Relaxed surfaces of W5Ir5Os2 (P2/m)

Miller indices refer to the conventional cell with roughly a = 4.8 Å, b = 2.8 Å, c = 26.6 Å, beta = 90.0°. A slab's termination, or an adsorbate's site, needn't be the most stable one. Unless it was free, the lattice is the bulk crystal's, which may come from another functional.

A (001) slab (10 Ir, 4 Os and 10 W atoms), relaxed in RPBE:
24
Lattice="2.7886 0 0 0 4.8603 0 0 0 39.3566" pbc="T T F"
Ir 1.394 1.591 7.416
W 0 4.065 7.489
W 0 0.873 9.573
Ir 1.394 3.33 9.635
Ir 1.394 1.593 11.864
W 0 4.053 11.919
W 0 0.871 14.1
Ir 1.394 3.306 14.153
Ir 1.394 1.602 16.4
W 0 4.07 16.391
Os 0 0.817 18.597
Os 1.394 3.275 18.601
Os 1.394 1.618 20.756
Os 0 4.077 20.76
W 0 0.824 22.965
Ir 1.394 3.292 22.957
Ir 1.394 1.588 25.203
W 0 4.022 25.256
W 0 0.84 27.438
Ir 1.394 3.301 27.492
Ir 1.394 1.564 29.722
W 0 4.021 29.783
W 0 0.829 31.868
Ir 1.394 3.302 31.94

A (001) slab with N added as an adsorbate (40 Ir, 1 N, 16 Os and 40 W atoms), relaxed in RPBE with the first 48 atoms held:
97
Lattice="5.5771 4.8603 0 -5.5771 4.8603 0 0 0 39.3566" pbc="T T F"
Ir -1.394 1.591 6.166
Ir 1.394 1.591 6.166
W -2.789 4.065 6.239
W 0 4.065 6.239
W 2.789 4.065 6.239
Ir -1.394 6.452 6.166
Ir 1.394 6.452 6.166
W 0 8.925 6.239
W 0 0.873 8.323
W -2.789 5.733 8.323
W 0 5.733 8.323
W 2.789 5.733 8.323
Ir -1.394 3.33 8.385
Ir 1.394 3.33 8.385
Ir -1.394 8.191 8.385
Ir 1.394 8.191 8.385
Ir -1.394 1.593 10.614
Ir 1.394 1.593 10.614
Ir -1.394 6.453 10.614
Ir 1.394 6.453 10.614
W -2.789 4.053 10.669
W 0 4.053 10.669
W 2.789 4.053 10.669
W 0 8.914 10.669
W 0 0.871 12.85
Ir -1.394 3.306 12.903
Ir 1.394 3.306 12.903
W -2.789 5.732 12.85
W 0 5.732 12.85
W 2.789 5.732 12.85
Ir -1.394 8.166 12.903
Ir 1.394 8.166 12.903
W -2.789 4.07 15.141
W 0 4.07 15.141
W 2.789 4.07 15.141
W 0 8.93 15.141
Ir -1.394 1.602 15.15
Ir 1.394 1.602 15.15
Ir -1.394 6.462 15.15
Ir 1.394 6.462 15.15
Os 0 0.817 17.347
Os -2.789 5.677 17.347
Os 0 5.677 17.347
Os 2.789 5.677 17.347
Os -1.394 3.275 17.351
Os 1.394 3.275 17.351
Os -1.394 8.136 17.351
Os 1.394 8.136 17.351
Os -1.394 1.623 19.502
Os 1.394 1.625 19.502
Os -2.789 4.081 19.506
Os 0 4.081 19.506
Os 2.788 4.081 19.506
Os -1.394 6.484 19.502
Os 1.394 6.485 19.502
Os 0 8.941 19.506
W -0.001 0.829 21.712
Ir -1.394 3.296 21.699
Ir 1.394 3.295 21.703
W -2.791 5.689 21.712
W 0.002 5.689 21.712
W 2.79 5.69 21.712
Ir -1.394 8.154 21.704
Ir 1.394 8.155 21.703
Ir 1.393 1.59 23.949
Ir -1.394 6.451 23.944
Ir 1.396 6.45 23.949
Ir -1.394 1.592 23.954
W -2.786 4.026 23.996
W -0.003 4.026 23.996
W 2.786 4.03 23.993
W 0.003 8.89 23.993
W -0.002 0.842 26.2
Ir -1.394 3.299 26.244
Ir 1.393 3.302 26.223
W -2.792 5.7 26.183
W 0.003 5.7 26.183
W 2.791 5.703 26.2
Ir -1.394 8.159 26.23
Ir 1.396 8.162 26.223
Ir -1.394 6.433 28.439
Ir -1.394 1.565 28.482
Ir 1.395 1.574 28.471
W -2.788 4.025 28.528
W 0 4.025 28.528
W 2.79 4.018 28.491
Ir 1.394 6.434 28.471
W -0.001 8.878 28.491
W -2.755 5.695 30.607
W -0.034 5.695 30.607
W 0.043 0.81 30.684
Ir 1.424 3.335 30.67
Ir -1.394 3.391 30.735
W 2.745 5.67 30.684
Ir -1.394 8.108 30.655
Ir 1.365 8.196 30.67
N -1.394 1.575 31.764

A (001) slab with N added as an adsorbate (40 Ir, 1 N, 16 Os and 40 W atoms), relaxed in RPBE with the first 48 atoms held:
97
Lattice="5.5771 4.8603 0 -5.5771 4.8603 0 0 0 39.3566" pbc="T T F"
Ir -1.394 1.591 6.166
Ir 1.394 1.591 6.166
W -2.789 4.065 6.239
W 0 4.065 6.239
W 2.789 4.065 6.239
Ir -1.394 6.452 6.166
Ir 1.394 6.452 6.166
W 0 8.925 6.239
W 0 0.873 8.323
W -2.789 5.733 8.323
W 0 5.733 8.323
W 2.789 5.733 8.323
Ir -1.394 3.33 8.385
Ir 1.394 3.33 8.385
Ir -1.394 8.191 8.385
Ir 1.394 8.191 8.385
Ir -1.394 1.593 10.614
Ir 1.394 1.593 10.614
Ir -1.394 6.453 10.614
Ir 1.394 6.453 10.614
W -2.789 4.053 10.669
W 0 4.053 10.669
W 2.789 4.053 10.669
W 0 8.914 10.669
W 0 0.871 12.85
Ir -1.394 3.306 12.903
Ir 1.394 3.306 12.903
W -2.789 5.732 12.85
W 0 5.732 12.85
W 2.789 5.732 12.85
Ir -1.394 8.166 12.903
Ir 1.394 8.166 12.903
W -2.789 4.07 15.141
W 0 4.07 15.141
W 2.789 4.07 15.141
W 0 8.93 15.141
Ir -1.394 1.602 15.15
Ir 1.394 1.602 15.15
Ir -1.394 6.462 15.15
Ir 1.394 6.462 15.15
Os 0 0.817 17.347
Os -2.789 5.677 17.347
Os 0 5.677 17.347
Os 2.789 5.677 17.347
Os -1.394 3.275 17.351
Os 1.394 3.275 17.351
Os -1.394 8.136 17.351
Os 1.394 8.136 17.351
Os -1.395 1.624 19.503
Os 1.394 1.624 19.502
Os -2.788 4.08 19.506
Os 0 4.081 19.507
Os 2.789 4.081 19.507
Os -1.394 6.484 19.503
Os 1.394 6.484 19.504
Os -0.001 8.941 19.506
W 0.001 0.828 21.712
Ir -1.394 3.294 21.703
Ir 1.394 3.293 21.699
W -2.79 5.688 21.712
W -0.001 5.688 21.714
W 2.789 5.688 21.714
Ir -1.395 8.154 21.703
Ir 1.394 8.154 21.702
Ir -1.392 1.589 23.947
Ir 1.394 1.589 23.948
Ir -1.397 6.449 23.947
Ir 1.394 6.451 23.949
W -2.786 4.025 23.998
W 0.002 4.022 23.996
W 2.786 4.022 23.996
W -0.002 8.886 23.998
W 0.003 0.839 26.196
Ir -1.397 3.302 26.234
Ir 1.394 3.286 26.24
W -2.791 5.699 26.196
W -0.004 5.7 26.185
W 2.792 5.7 26.185
Ir -1.392 8.162 26.234
Ir 1.394 8.162 26.234
Ir -1.407 1.566 28.439
Ir -1.382 6.426 28.439
Ir 1.394 6.437 28.449
Ir 1.394 1.556 28.525
W -2.782 4.018 28.534
W 0.003 4.021 28.506
W 2.786 4.021 28.506
W -0.007 8.879 28.534
W 0.026 5.696 30.604
W 2.763 5.696 30.604
W -0.039 0.889 30.698
Ir -1.368 3.287 30.672
Ir 1.394 3.355 30.678
W -2.75 5.75 30.698
Ir -1.421 8.147 30.672
Ir 1.394 8.064 30.718
N -4.183 4.959 31.788

A (001) slab with O added as an adsorbate (40 Ir, 1 O, 16 Os and 40 W atoms), relaxed in RPBE with the first 48 atoms held:
97
Lattice="5.5771 4.8603 0 -5.5771 4.8603 0 0 0 39.3566" pbc="T T F"
Ir -1.394 1.591 6.166
Ir 1.394 1.591 6.166
W -2.789 4.065 6.239
W 0 4.065 6.239
W 2.789 4.065 6.239
Ir -1.394 6.452 6.166
Ir 1.394 6.452 6.166
W 0 8.925 6.239
W 0 0.873 8.323
W -2.789 5.733 8.323
W 0 5.733 8.323
W 2.789 5.733 8.323
Ir -1.394 3.33 8.385
Ir 1.394 3.33 8.385
Ir -1.394 8.191 8.385
Ir 1.394 8.191 8.385
Ir -1.394 1.593 10.614
Ir 1.394 1.593 10.614
Ir -1.394 6.453 10.614
Ir 1.394 6.453 10.614
W -2.789 4.053 10.669
W 0 4.053 10.669
W 2.789 4.053 10.669
W 0 8.914 10.669
W 0 0.871 12.85
Ir -1.394 3.306 12.903
Ir 1.394 3.306 12.903
W -2.789 5.732 12.85
W 0 5.732 12.85
W 2.789 5.732 12.85
Ir -1.394 8.166 12.903
Ir 1.394 8.166 12.903
W -2.789 4.07 15.141
W 0 4.07 15.141
W 2.789 4.07 15.141
W 0 8.93 15.141
Ir -1.394 1.602 15.15
Ir 1.394 1.602 15.15
Ir -1.394 6.462 15.15
Ir 1.394 6.462 15.15
Os 0 0.817 17.347
Os -2.789 5.677 17.347
Os 0 5.677 17.347
Os 2.789 5.677 17.347
Os -1.394 3.275 17.351
Os 1.394 3.275 17.351
Os -1.394 8.136 17.351
Os 1.394 8.136 17.351
Os -1.394 1.624 19.503
Os 1.395 1.625 19.502
Os -2.789 4.081 19.506
Os 0 4.081 19.506
Os 2.789 4.08 19.506
Os -1.394 6.485 19.502
Os 1.394 6.485 19.502
Os 0 8.941 19.506
W -0.001 0.829 21.712
Ir -1.394 3.296 21.701
Ir 1.395 3.295 21.702
W -2.79 5.689 21.711
W 0.002 5.689 21.711
W 2.789 5.69 21.712
Ir -1.394 8.154 21.703
Ir 1.394 8.155 21.702
Ir 1.393 1.59 23.949
Ir -1.394 6.45 23.946
Ir 1.395 6.45 23.949
Ir -1.394 1.591 23.954
W -2.788 4.025 23.999
W 0 4.025 23.999
W 2.788 4.027 23.996
W 0 8.888 23.996
W -0.001 0.841 26.196
Ir -1.394 3.301 26.241
Ir 1.393 3.3 26.228
W -2.791 5.698 26.184
W 0.003 5.698 26.184
W 2.79 5.701 26.196
Ir -1.394 8.159 26.231
Ir 1.396 8.16 26.228
Ir -1.394 6.425 28.446
Ir -1.394 1.567 28.478
Ir 1.39 1.568 28.476
W -2.781 4.018 28.526
W -0.008 4.018 28.526
W 2.789 4.015 28.506
Ir 1.398 6.428 28.476
W -0.001 8.876 28.506
W -2.77 5.688 30.605
W -0.018 5.688 30.605
W 0.041 0.793 30.663
Ir 1.418 3.332 30.676
Ir -1.394 3.421 30.748
W 2.747 5.653 30.663
Ir -1.394 8.093 30.656
Ir 1.371 8.193 30.676
O -1.394 1.497 31.868

A (001) slab with O added as an adsorbate (40 Ir, 1 O, 16 Os and 40 W atoms), relaxed in RPBE with the first 48 atoms held:
97
Lattice="5.5771 4.8603 0 -5.5771 4.8603 0 0 0 39.3566" pbc="T T F"
Ir -1.394 1.591 6.166
Ir 1.394 1.591 6.166
W -2.789 4.065 6.239
W 0 4.065 6.239
W 2.789 4.065 6.239
Ir -1.394 6.452 6.166
Ir 1.394 6.452 6.166
W 0 8.925 6.239
W 0 0.873 8.323
W -2.789 5.733 8.323
W 0 5.733 8.323
W 2.789 5.733 8.323
Ir -1.394 3.33 8.385
Ir 1.394 3.33 8.385
Ir -1.394 8.191 8.385
Ir 1.394 8.191 8.385
Ir -1.394 1.593 10.614
Ir 1.394 1.593 10.614
Ir -1.394 6.453 10.614
Ir 1.394 6.453 10.614
W -2.789 4.053 10.669
W 0 4.053 10.669
W 2.789 4.053 10.669
W 0 8.914 10.669
W 0 0.871 12.85
Ir -1.394 3.306 12.903
Ir 1.394 3.306 12.903
W -2.789 5.732 12.85
W 0 5.732 12.85
W 2.789 5.732 12.85
Ir -1.394 8.166 12.903
Ir 1.394 8.166 12.903
W -2.789 4.07 15.141
W 0 4.07 15.141
W 2.789 4.07 15.141
W 0 8.93 15.141
Ir -1.394 1.602 15.15
Ir 1.394 1.602 15.15
Ir -1.394 6.462 15.15
Ir 1.394 6.462 15.15
Os 0 0.817 17.347
Os -2.789 5.677 17.347
Os 0 5.677 17.347
Os 2.789 5.677 17.347
Os -1.394 3.275 17.351
Os 1.394 3.275 17.351
Os -1.394 8.136 17.351
Os 1.394 8.136 17.351
Os -1.395 1.625 19.503
Os 1.394 1.625 19.503
Os -2.788 4.08 19.507
Os 0 4.08 19.508
Os 2.789 4.08 19.508
Os -1.394 6.485 19.503
Os 1.394 6.484 19.504
Os 0 8.941 19.507
W 0.001 0.829 21.713
Ir -1.394 3.296 21.704
Ir 1.394 3.295 21.701
W -2.789 5.69 21.713
W -0.001 5.69 21.714
W 2.789 5.69 21.714
Ir -1.395 8.156 21.704
Ir 1.394 8.156 21.703
Ir -1.392 1.593 23.948
Ir 1.394 1.594 23.949
Ir -1.396 6.453 23.948
Ir 1.394 6.456 23.949
W -2.788 4.028 24.001
W 0.001 4.026 24.001
W 2.787 4.026 24.001
W -0.001 8.889 24.001
W 0 0.84 26.193
Ir -1.396 3.305 26.235
Ir 1.394 3.29 26.242
W -2.789 5.7 26.193
W 0.001 5.706 26.187
W 2.788 5.706 26.187
Ir -1.393 8.165 26.235
Ir 1.394 8.164 26.24
Ir -1.398 1.568 28.452
Ir 1.394 1.563 28.509
W -2.782 4.021 28.536
W 0 4.027 28.503
W 2.788 4.027 28.503
Ir -1.391 6.429 28.452
Ir 1.394 6.446 28.477
W -0.006 8.881 28.536
W -0.009 5.699 30.598
W 2.798 5.699 30.598
W -0.02 0.831 30.686
Ir -1.359 3.279 30.671
Ir 1.394 3.363 30.673
W -2.769 5.692 30.686
Ir -1.429 8.14 30.671
Ir 1.394 8.058 30.717
O -4.183 5.046 31.974

A (001) slab with O added as an adsorbate (40 Ir, 1 O, 16 Os and 40 W atoms), relaxed in RPBE with the first 48 atoms held:
97
Lattice="5.5771 4.8603 0 -5.5771 4.8603 0 0 0 39.3566" pbc="T T F"
Ir -1.394 1.591 6.166
Ir 1.394 1.591 6.166
W -2.789 4.065 6.239
W 0 4.065 6.239
W 2.789 4.065 6.239
Ir -1.394 6.452 6.166
Ir 1.394 6.452 6.166
W 0 8.925 6.239
W 0 0.873 8.323
W -2.789 5.733 8.323
W 0 5.733 8.323
W 2.789 5.733 8.323
Ir -1.394 3.33 8.385
Ir 1.394 3.33 8.385
Ir -1.394 8.191 8.385
Ir 1.394 8.191 8.385
Ir -1.394 1.593 10.614
Ir 1.394 1.593 10.614
Ir -1.394 6.453 10.614
Ir 1.394 6.453 10.614
W -2.789 4.053 10.669
W 0 4.053 10.669
W 2.789 4.053 10.669
W 0 8.914 10.669
W 0 0.871 12.85
Ir -1.394 3.306 12.903
Ir 1.394 3.306 12.903
W -2.789 5.732 12.85
W 0 5.732 12.85
W 2.789 5.732 12.85
Ir -1.394 8.166 12.903
Ir 1.394 8.166 12.903
W -2.789 4.07 15.141
W 0 4.07 15.141
W 2.789 4.07 15.141
W 0 8.93 15.141
Ir -1.394 1.602 15.15
Ir 1.394 1.602 15.15
Ir -1.394 6.462 15.15
Ir 1.394 6.462 15.15
Os 0 0.817 17.347
Os -2.789 5.677 17.347
Os 0 5.677 17.347
Os 2.789 5.677 17.347
Os -1.394 3.275 17.351
Os 1.394 3.275 17.351
Os -1.394 8.136 17.351
Os 1.394 8.136 17.351
Os -1.393 1.625 19.503
Os 1.393 1.625 19.503
Os -2.789 4.08 19.508
Os 0 4.082 19.506
Os 2.789 4.08 19.508
Os -1.394 6.485 19.502
Os 1.394 6.485 19.502
Os 0 8.94 19.506
W 0 0.828 21.712
Ir -1.395 3.295 21.703
Ir 1.395 3.295 21.703
W -2.787 5.687 21.708
W 0 5.69 21.716
W 2.787 5.687 21.708
Ir -1.395 8.154 21.704
Ir 1.395 8.154 21.704
Ir -1.394 1.591 23.946
Ir 1.394 1.591 23.946
W -2.788 4.026 24
W 0 4.025 23.998
W 2.788 4.026 24
Ir -1.396 6.45 23.951
Ir 1.396 6.45 23.951
W 0 8.883 24.003
W 0 0.834 26.155
Ir -1.395 3.298 26.232
Ir 1.395 3.298 26.232
W -2.799 5.708 26.21
W 0 5.698 26.183
W 2.799 5.708 26.21
Ir -1.39 8.156 26.249
Ir 1.39 8.156 26.249
Ir -1.375 1.548 28.469
Ir 1.375 1.548 28.469
W -2.778 4.017 28.502
W 0 4.012 28.514
W 2.778 4.017 28.502
Ir -1.386 6.431 28.475
Ir 1.386 6.431 28.475
W 0 8.921 28.519
W -2.812 5.703 30.576
W 0 5.677 30.617
W 2.812 5.703 30.576
Ir -1.406 3.332 30.679
Ir 1.406 3.332 30.679
Ir -1.388 8.151 30.662
Ir 1.388 8.151 30.662
W 0 0.872 31.145
O 0 0.948 32.868
